Relaxed structures from a DFT study of Pb on Ta's site at the top of the slip by 1/2[1-11] on (110) in Ta (Im-3m)

They can include metastable forms and reference structures, such as a clean host or a free molecule. Learned potentials proposed many of the starting structures, and made any amorphous part.

A guest at one site (PbTa107), relaxed in r2SCAN with the slip held:
108
Lattice="7.6326 -5.3971 0 1.9081 10.7941 0 -1.4311 0 21.1746" pbc="T T T"
Ta 5.722 -4.044 1.082
Ta 1.911 -1.354 1.082
Ta 4.773 -1.352 1.096
Ta 7.629 -1.349 1.091
Ta 0.953 1.348 1.069
Ta 3.818 1.342 1.086
Ta 6.68 1.35 1.085
Ta 2.861 4.049 1.086
Ta 5.721 4.05 1.083
Ta 8.586 4.053 1.069
Ta 1.913 6.75 1.09
Ta 4.77 6.746 1.097
Ta 3.819 -2.701 3.425
Ta 6.68 -2.703 3.439
Ta 0 0 3.392
Ta 2.861 -0.008 3.429
Ta 5.724 -0.005 3.438
Ta 1.924 2.723 3.383
Ta 4.769 2.699 3.421
Ta 7.613 2.677 3.383
Ta 0.953 5.398 3.429
Ta 3.815 5.401 3.44
Ta 6.68 5.403 3.425
Ta 2.865 8.101 3.436
Ta 1.001 1.402 5.626
Ta 8.541 3.998 5.624
Ta 5.716 -4.038 5.74
Ta 1.917 -1.358 5.737
Ta 3.827 1.346 5.745
Ta 6.683 1.356 5.749
Ta 2.855 4.04 5.747
Ta 5.715 4.051 5.742
Ta 4.768 -1.356 5.768
Ta 7.629 -1.35 5.765
Ta 1.912 6.746 5.762
Ta 4.773 6.751 5.769
Pb 0.003 -0.006 7.999
Ta 3.816 -2.701 8.132
Ta 6.676 -2.608 8.124
Ta 2.952 -0.013 8.09
Ta 5.739 0.042 8.129
Ta 1.917 2.69 8.093
Ta 4.771 2.7 8.092
Ta 7.624 2.714 8.091
Ta 0.951 5.401 8.123
Ta 3.798 5.357 8.127
Ta 6.591 5.408 8.089
Ta 2.866 8 8.116
Ta 5.259 -2.723 10.606
Ta 1.443 0.042 10.585
Ta 4.284 -0.014 10.606
Ta 7.148 -0.004 10.607
Ta 3.344 2.701 10.592
Ta 6.204 2.69 10.589
Ta 0.492 2.764 10.619
Ta 2.395 5.392 10.606
Ta 5.257 5.41 10.602
Ta 8.089 5.367 10.587
Ta 1.418 8.027 10.611
Ta 4.279 8.128 10.601
Ta 6.198 -1.355 12.949
Ta 3.337 -1.35 12.945
Ta -0.486 1.338 12.925
Ta 2.385 1.346 12.94
Ta 5.243 1.352 12.938
Ta 1.43 4.05 12.947
Ta 4.298 4.048 12.936
Ta 7.155 4.049 12.935
Ta 0.478 6.746 12.946
Ta 6.207 6.745 12.944
Ta 3.341 6.755 12.947
Ta 2.394 9.452 12.923
Ta 0.476 2.69 15.247
Ta 6.202 2.7 15.249
Ta 5.246 -2.704 15.257
Ta 1.429 -0.001 15.256
Ta 4.296 -0.003 15.254
Ta 7.157 -0.003 15.258
Ta 3.344 2.698 15.252
Ta 2.383 5.399 15.257
Ta 5.245 5.401 15.253
Ta 8.112 5.399 15.251
Ta 1.433 8.101 15.25
Ta 4.289 8.102 15.257
Ta 3.342 -1.348 17.595
Ta 6.203 -1.35 17.596
Ta -0.472 1.349 17.59
Ta 2.391 1.353 17.591
Ta 5.251 1.351 17.594
Ta 1.428 4.047 17.595
Ta 4.289 4.047 17.593
Ta 7.151 4.046 17.587
Ta 0.474 6.745 17.596
Ta 3.337 6.747 17.596
Ta 6.201 6.745 17.591
Ta 2.384 9.444 17.591
Ta 5.249 -2.698 19.927
Ta 1.432 0.001 19.921
Ta 4.294 -0.002 19.936
Ta 7.157 0.001 19.926
Ta 0.478 2.698 19.922
Ta 3.34 2.697 19.924
Ta 6.202 2.7 19.918
Ta 2.384 5.398 19.935
Ta 5.245 5.397 19.923
Ta 8.108 5.397 19.917
Ta 1.432 8.096 19.924
Ta 4.293 8.096 19.933

A guest at one site (PbTa107), relaxed in r2SCAN with the slip held:
108
Lattice="7.6326 -5.3971 0 1.9081 10.7941 0 -1.4311 0 21.1746" pbc="T T T"
Ta 5.727 -4.044 1.091
Ta 7.63 -1.351 1.09
Ta 1.909 -1.348 1.094
Ta 4.767 -1.35 1.061
Ta 0.955 1.35 1.078
Ta 3.813 1.346 1.089
Ta 6.68 1.352 1.086
Ta 5.725 4.05 1.087
Ta 8.575 4.029 1.052
Ta 2.876 4.066 1.053
Ta 1.909 6.744 1.084
Ta 4.77 6.744 1.089
Ta -0.032 -0.056 3.324
Ta 1.944 2.752 3.323
Ta 3.818 -2.701 3.434
Ta 6.674 -2.693 3.408
Ta 2.871 -0.006 3.408
Ta 5.721 0.002 3.432
Ta 4.775 2.697 3.422
Ta 7.638 2.71 3.428
Ta 0.945 5.403 3.423
Ta 3.808 5.387 3.427
Ta 6.674 5.402 3.425
Ta 2.868 8.088 3.425
Ta 5.631 -4.045 5.748
Ta 1.946 -1.429 5.749
Ta 4.77 -1.35 5.748
Ta 3.909 1.347 5.746
Pb 0.953 1.353 5.743
Ta 7.591 -1.27 5.751
Ta 6.693 1.368 5.754
Ta 2.865 4.047 5.761
Ta 5.726 4.047 5.753
Ta 8.584 4.047 5.762
Ta 1.91 6.746 5.752
Ta 4.757 6.727 5.756
Ta 3.824 -2.685 8.091
Ta 6.671 -2.696 8.123
Ta 2.867 -0.004 8.12
Ta 5.724 -0.012 8.089
Ta 4.769 2.687 8.112
Ta 7.641 2.713 8.101
Ta 0.944 5.41 8.104
Ta 3.809 5.382 8.103
Ta 6.673 5.405 8.112
Ta 2.876 8.088 8.103
Ta -0.036 -0.073 8.178
Ta 1.94 2.771 8.179
Ta 5.247 -2.698 10.587
Ta 1.425 -0.006 10.595
Ta 4.295 0.002 10.581
Ta 7.153 -0.002 10.585
Ta 0.479 2.702 10.598
Ta 3.357 2.698 10.625
Ta 6.213 2.702 10.581
Ta 2.378 5.383 10.586
Ta 5.237 5.394 10.586
Ta 8.086 5.399 10.625
Ta 1.441 8.106 10.584
Ta 4.299 8.098 10.584
Ta 3.341 -1.351 12.932
Ta 6.202 -1.345 12.932
Ta 2.38 1.341 12.949
Ta -0.473 1.357 12.947
Ta 5.243 1.353 12.927
Ta 1.431 4.045 12.938
Ta 7.156 4.042 12.943
Ta 4.29 4.053 12.947
Ta 0.479 6.746 12.929
Ta 3.338 6.745 12.931
Ta 6.207 6.745 12.93
Ta 2.385 9.445 12.94
Ta 5.246 -2.696 15.247
Ta 4.293 0.001 15.247
Ta 7.157 0.005 15.246
Ta 4.293 8.094 15.246
Ta 1.43 -0.004 15.253
Ta 0.477 2.701 15.256
Ta 3.342 2.701 15.255
Ta 6.204 2.697 15.255
Ta 2.385 5.396 15.255
Ta 5.245 5.396 15.252
Ta 8.109 5.397 15.251
Ta 1.432 8.091 15.252
Ta 3.338 -1.349 17.588
Ta 6.206 -1.349 17.586
Ta -0.481 1.348 17.589
Ta 2.384 1.35 17.587
Ta 5.25 1.348 17.595
Ta 1.435 4.047 17.59
Ta 4.294 4.05 17.588
Ta 7.155 4.048 17.586
Ta 0.479 6.745 17.584
Ta 3.339 6.749 17.594
Ta 6.2 6.747 17.585
Ta 2.381 9.443 17.591
Ta 5.243 -2.695 19.923
Ta 1.435 -0.003 19.923
Ta 4.293 -0.001 19.925
Ta 7.15 -0.005 19.924
Ta 0.477 2.692 19.914
Ta 3.342 2.693 19.925
Ta 6.204 2.701 19.921
Ta 2.384 5.394 19.923
Ta 5.246 5.405 19.925
Ta 8.11 5.401 19.912
Ta 1.435 8.098 19.927
Ta 4.292 8.099 19.927

A guest at one site (PbTa107), relaxed in r2SCAN with the slip held:
108
Lattice="7.6326 -5.3971 0 1.9081 10.7941 0 -1.4311 0 21.1746" pbc="T T T"
Ta 0.993 1.406 0.989
Ta 8.55 3.992 0.987
Ta 5.72 -4.041 1.072
Ta 1.914 -1.357 1.072
Ta 4.765 -1.35 1.088
Ta 7.623 -1.343 1.082
Ta 3.819 1.344 1.082
Ta 6.684 1.357 1.081
Ta 2.856 4.04 1.082
Ta 5.723 4.054 1.084
Ta 1.916 6.739 1.082
Ta 4.773 6.747 1.089
Ta 3.816 -2.698 3.426
Ta 6.651 -2.601 3.431
Pb 0 -0.003 3.409
Ta 2.956 0.004 3.427
Ta 5.738 0.025 3.433
Ta 1.919 2.713 3.43
Ta 4.771 2.698 3.433
Ta 7.621 2.685 3.431
Ta 0.955 5.397 3.435
Ta 3.802 5.372 3.431
Ta 6.584 5.395 3.431
Ta 2.891 7.998 3.431
Ta 4.775 -1.351 5.745
Ta 4.768 6.749 5.745
Ta 5.714 -4.041 5.764
Ta 1.916 -1.355 5.767
Ta 7.632 -1.352 5.763
Ta 3.823 1.341 5.763
Ta 0.988 1.391 5.836
Ta 6.685 1.356 5.764
Ta 2.857 4.04 5.762
Ta 8.548 4.007 5.84
Ta 5.72 4.054 5.763
Ta 1.911 6.749 5.765
Ta 3.817 -2.701 8.116
Ta 6.682 -2.704 8.101
Ta 0.001 0.003 8.112
Ta 2.863 -0.021 8.097
Ta 5.727 0.001 8.103
Ta 1.923 2.693 8.135
Ta 4.769 2.695 8.11
Ta 7.615 2.707 8.137
Ta 0.954 5.399 8.105
Ta 3.814 5.394 8.102
Ta 6.68 5.416 8.093
Ta 2.858 8.103 8.104
Ta 5.249 -2.702 10.584
Ta 1.428 0.004 10.59
Ta 4.29 0.004 10.581
Ta 7.155 -0.003 10.589
Ta 0.471 2.698 10.592
Ta 3.34 2.708 10.597
Ta 6.2 2.691 10.597
Ta 2.385 5.4 10.588
Ta 5.251 5.396 10.579
Ta 8.114 5.391 10.586
Ta 1.438 8.094 10.596
Ta 4.292 8.099 10.586
Ta 3.342 -1.346 12.931
Ta 6.201 -1.348 12.933
Ta -0.478 1.348 12.932
Ta 5.25 1.35 12.935
Ta 2.387 1.352 12.936
Ta 1.429 4.046 12.937
Ta 4.29 4.049 12.932
Ta 7.155 4.047 12.933
Ta 0.477 6.743 12.937
Ta 3.34 6.745 12.933
Ta 6.198 6.746 12.929
Ta 2.388 9.445 12.932
Ta 5.249 -2.698 15.245
Ta 1.43 0.002 15.243
Ta 4.296 0 15.249
Ta 7.159 0 15.245
Ta 0.478 2.697 15.245
Ta 3.339 2.698 15.245
Ta 6.202 2.698 15.245
Ta 5.245 5.396 15.241
Ta 8.105 5.397 15.244
Ta 1.43 8.095 15.246
Ta 4.294 8.096 15.246
Ta 2.386 5.396 15.253
Ta 3.342 -1.352 17.588
Ta 6.198 -1.353 17.589
Ta -0.48 1.343 17.577
Ta 2.386 1.342 17.589
Ta 5.249 1.351 17.585
Ta 1.43 4.046 17.587
Ta 4.291 4.055 17.587
Ta 7.156 4.053 17.577
Ta 6.199 6.749 17.583
Ta 0.482 6.75 17.59
Ta 3.34 6.751 17.59
Ta 2.388 9.442 17.584
Ta 5.244 -2.702 19.93
Ta 1.427 -0.008 19.928
Ta 4.292 0.003 19.925
Ta 7.154 0.001 19.923
Ta 0.49 2.716 19.89
Ta 3.338 2.698 19.922
Ta 6.188 2.683 19.89
Ta 2.385 5.394 19.928
Ta 5.253 5.403 19.929
Ta 8.11 5.398 19.917
Ta 1.436 8.101 19.931
Ta 4.294 8.092 19.904

A guest at one site (PbTa107), relaxed in r2SCAN with the slip held:
108
Lattice="7.6326 -5.3971 0 1.9081 10.7941 0 -1.4311 0 21.1746" pbc="T T T"
Ta 4.77 -1.349 1.093
Ta 7.597 -1.25 1.09
Pb 0.953 1.35 1.091
Ta 3.917 1.35 1.086
Ta 6.696 1.377 1.091
Ta 5.726 4.048 1.089
Ta 8.582 4.036 1.088
Ta 2.868 4.059 1.089
Ta 1.907 6.745 1.089
Ta 4.753 6.718 1.091
Ta 7.532 6.747 1.09
Ta 3.85 9.345 1.086
Ta 3.819 -2.697 3.435
Ta 2.867 -0.006 3.447
Ta 5.723 0 3.433
Ta 4.773 2.694 3.437
Ta 7.639 2.707 3.438
Ta 0.946 5.402 3.439
Ta 3.811 5.39 3.437
Ta 6.676 5.402 3.44
Ta 2.87 8.091 3.438
Ta 6.671 -2.693 3.451
Ta -0.037 -0.053 3.526
Ta 1.944 2.748 3.527
Ta 5.728 -4.044 5.752
Ta 7.627 -1.356 5.752
Ta 1.912 -1.344 5.752
Ta 4.768 -1.348 5.775
Ta 0.953 1.35 5.762
Ta 3.814 1.349 5.751
Ta 6.677 1.351 5.752
Ta 5.726 4.048 5.757
Ta 8.578 4.029 5.789
Ta 2.872 4.065 5.788
Ta 1.908 6.745 5.755
Ta 4.772 6.744 5.753
Ta 3.815 -2.697 8.103
Ta 6.679 -2.7 8.106
Ta 0.007 -0.001 8.109
Ta 2.866 0.003 8.103
Ta 5.72 -0.002 8.103
Ta 1.907 2.701 8.112
Ta 4.77 2.699 8.101
Ta 7.632 2.701 8.105
Ta 0.944 5.395 8.1
Ta 3.814 5.394 8.106
Ta 6.683 5.398 8.1
Ta 2.867 8.095 8.1
Ta 5.246 -2.699 10.583
Ta 1.433 0.001 10.586
Ta 4.292 -0.002 10.586
Ta 7.156 -0.001 10.581
Ta 0.477 2.699 10.586
Ta 3.346 2.699 10.587
Ta 6.203 2.701 10.585
Ta 2.383 5.395 10.587
Ta 5.246 5.398 10.582
Ta 8.109 5.398 10.585
Ta 1.43 8.093 10.587
Ta 4.29 8.097 10.58
Ta 3.339 -1.351 12.928
Ta 6.206 -1.35 12.928
Ta 2.386 1.349 12.928
Ta 5.25 1.348 12.933
Ta -0.478 1.35 12.929
Ta 1.436 4.048 12.927
Ta 4.294 4.049 12.925
Ta 7.154 4.047 12.924
Ta 0.477 6.744 12.924
Ta 3.336 6.749 12.931
Ta 6.199 6.747 12.926
Ta 2.381 9.446 12.927
Ta 5.243 -2.696 15.243
Ta 1.433 -0.003 15.242
Ta 4.294 -0.002 15.244
Ta 7.152 -0.003 15.246
Ta 0.476 2.694 15.235
Ta 3.342 2.695 15.245
Ta 6.205 2.699 15.244
Ta 2.385 5.396 15.245
Ta 5.246 5.402 15.244
Ta 8.109 5.401 15.234
Ta 1.435 8.098 15.246
Ta 4.292 8.097 15.245
Ta 3.339 -1.35 17.564
Ta 6.197 -1.352 17.593
Ta -0.476 1.349 17.58
Ta 2.382 1.344 17.591
Ta 5.245 1.352 17.589
Ta 4.293 4.049 17.585
Ta 7.146 4.033 17.554
Ta 1.442 4.062 17.553
Ta 0.476 6.746 17.585
Ta 3.34 6.745 17.589
Ta 6.206 6.75 17.591
Ta 2.39 9.448 17.591
Ta 0.512 2.748 19.828
Ta 8.076 5.347 19.827
Ta 5.239 -2.69 19.91
Ta 1.444 -0.009 19.908
Ta 4.292 -0.001 19.929
Ta 7.146 0.004 19.919
Ta 3.341 2.693 19.918
Ta 6.207 2.71 19.919
Ta 2.378 5.387 19.919
Ta 5.245 5.403 19.92
Ta 1.438 8.093 19.918
Ta 4.296 8.094 19.931

A guest at one site (PbTa107), relaxed in r2SCAN with the slip held:
108
Lattice="7.6326 -5.3971 0 1.9081 10.7941 0 -1.4311 0 21.1746" pbc="T T T"
Ta 5.729 -4.047 1.093
Ta 4.777 -1.358 1.108
Ta 7.631 -1.35 1.09
Ta 6.681 1.34 1.099
Ta 0.944 1.361 1.107
Ta 5.718 4.034 1.099
Ta 2.856 4.052 1.098
Ta 8.583 4.053 1.1
Ta 4.779 6.743 1.099
Ta 1.917 6.758 1.098
Ta 3.852 1.399 1.19
Ta 3.777 9.396 1.188
Ta 3.821 -2.695 3.432
Ta 0.003 0.006 3.43
Ta 2.861 0 3.442
Ta 5.72 -0.007 3.431
Ta 1.904 2.696 3.432
Ta 7.632 2.697 3.441
Ta 0.954 5.401 3.433
Ta 3.817 5.398 3.438
Ta 6.679 5.394 3.435
Ta 6.681 -2.698 3.46
Ta 4.779 2.715 3.467
Ta 2.852 8.08 3.466
Ta 5.722 -4.05 5.754
Ta 4.774 -1.352 5.756
Ta 7.635 -1.351 5.753
Ta 1.909 -1.342 5.762
Ta 3.814 1.345 5.765
Ta 6.68 1.341 5.755
Ta 0.949 1.353 5.755
Ta 2.859 4.045 5.753
Ta 5.724 4.044 5.757
Ta 8.583 4.053 5.755
Ta 1.91 6.75 5.756
Ta 4.776 6.752 5.754
Ta 3.815 -2.698 8.101
Ta 6.679 -2.7 8.098
Ta -0.001 0.003 8.101
Ta 2.865 0.003 8.102
Ta 5.728 -0.001 8.102
Ta 1.909 2.7 8.102
Ta 4.767 2.694 8.105
Ta 7.632 2.696 8.102
Ta 0.958 5.396 8.096
Ta 3.815 5.398 8.103
Ta 6.674 5.393 8.098
Ta 2.862 8.102 8.101
Ta 5.247 -2.697 10.582
Ta 1.428 -0.003 10.578
Ta 4.294 -0.003 10.58
Ta 7.16 0.004 10.582
Ta 0.478 2.698 10.579
Ta 3.34 2.692 10.58
Ta 6.202 2.701 10.578
Ta 2.387 5.396 10.577
Ta 5.244 5.398 10.585
Ta 8.106 5.398 10.579
Ta 1.434 8.1 10.576
Ta 4.293 8.095 10.578
Ta 3.344 -1.353 12.925
Ta 6.204 -1.347 12.926
Ta 2.384 1.342 12.918
Ta 5.251 1.344 12.925
Ta -0.481 1.352 12.924
Ta 1.425 4.042 12.927
Ta 4.292 4.044 12.924
Ta 7.154 4.056 12.925
Ta 0.478 6.75 12.923
Ta 3.343 6.749 12.927
Ta 6.199 6.748 12.927
Ta 2.387 9.449 12.915
Ta 5.245 -2.699 15.22
Ta 1.432 0 15.238
Ta 4.29 -0.006 15.25
Ta 7.155 0.003 15.245
Ta 0.472 2.695 15.248
Ta 3.349 2.715 15.215
Ta 6.202 2.7 15.24
Ta 2.385 5.396 15.242
Ta 5.248 5.393 15.247
Ta 8.114 5.404 15.249
Ta 1.423 8.079 15.213
Ta 4.297 8.098 15.249
Ta 2.424 1.398 17.492
Ta 2.35 9.395 17.49
Ta 3.349 -1.361 17.574
Ta 6.197 -1.35 17.587
Ta 5.251 1.344 17.58
Ta -0.484 1.358 17.572
Ta 4.285 4.036 17.582
Ta 1.422 4.051 17.581
Ta 7.153 4.057 17.582
Ta 3.345 6.742 17.582
Ta 6.203 6.747 17.59
Ta 0.483 6.76 17.582
Ta 5.247 -2.699 19.927
Pb 1.431 0 19.927
Ta 4.396 0 19.926
Ta 7.174 0.028 19.925
Ta 3.343 2.705 19.927
Ta 6.201 2.699 19.927
Ta 0.44 2.801 19.927
Ta 2.385 5.397 19.927
Ta 5.229 5.369 19.93
Ta 8.007 5.397 19.929
Ta 4.33 7.993 19.928
Ta 1.428 8.089 19.928
